Relaxed structures: Fm-3m Au(111) on P42/mnm TaO2(101)

4 cells of Au(111) on 1 of TaO2(101), with [1-21] along [010]; the film is strained by −1.7% and −1.8% in the plane and +2.4% along its normal. The learned potential PET-MAD placed the film on the substrate, for up to three pairs of terminations. DFT then relaxed up to 6 Å on each side of the interface, with the rest of the substrate held and the rest of the film rigid, and the same atoms of each slab alone.

The interface (Au20O20Ta10), relaxed in r2SCAN+rVV10:
50
Lattice="4.948 0 0 0 5.7118 0 0 0 38.4" pbc="T T F"
O 1.124 1.908 7.625
O 1.358 4.767 7.619
Ta 0.173 0.265 8.389
Ta 2.302 3.123 8.395
O 3.563 1.541 8.823
O 3.863 4.396 8.812
O 1.098 0.512 10.151
O 1.374 3.368 10.157
Ta 4.853 4.629 10.647
Ta 2.567 1.776 10.651
O 3.448 0.023 11.489
O 3.973 2.878 11.491
O 1.528 1.676 12.513
O 0.947 4.53 12.512
Ta 0 2.851 13.267
Ta 2.474 5.707 13.267
O 3.937 1.188 13.826
O 3.486 4.045 13.823
O 1.409 0.268 15
O 1.066 3.123 14.996
Ta 4.878 1.537 15.673
Ta 2.542 4.391 15.67
O 3.374 2.592 16.363
O 4.049 5.447 16.357
O 1.01 1.55 17.4
O 1.462 4.403 17.398
Ta 2.445 2.505 18.337
Ta 0.021 5.361 18.325
O 3.582 1.047 18.523
O 3.834 3.905 18.524
Au 1.188 0.985 20.537
Au 1.227 3.844 20.535
Au 3.611 2.417 21.14
Au 3.747 5.269 21.155
Au 0.518 2.423 23.309
Au 0.541 5.279 23.371
Au 2.96 0.991 23.478
Au 2.961 3.852 23.479
Au 4.643 0.994 25.83
Au 2.168 2.422 25.83
Au 4.643 3.85 25.83
Au 2.168 5.278 25.83
Au 1.346 0.989 28.265
Au 3.82 2.417 28.265
Au 1.346 3.845 28.265
Au 3.82 5.273 28.265
Au 2.997 0.99 30.762
Au 0.523 2.417 30.762
Au 2.997 3.845 30.762
Au 0.523 5.273 30.762

The strained slab of Fm-3m Au(111) alone (Au20), relaxed in r2SCAN+rVV10:
20
Lattice="4.948 0 0 0 5.7118 0 0 0 23.04" pbc="T T F"
Au 1.256 1.022 6.675
Au 3.73 2.45 6.676
Au 1.256 3.878 6.675
Au 3.73 5.306 6.676
Au 2.924 1.019 9.129
Au 0.45 2.447 9.129
Au 2.924 3.875 9.129
Au 0.45 5.303 9.129
Au 4.605 1.017 11.524
Au 2.131 2.445 11.524
Au 4.605 3.873 11.524
Au 2.131 5.301 11.524
Au 1.308 1.012 13.959
Au 3.782 2.44 13.959
Au 1.308 3.868 13.959
Au 3.782 5.295 13.959
Au 2.959 1.012 16.456
Au 0.485 2.44 16.456
Au 2.959 3.868 16.456
Au 0.485 5.296 16.456
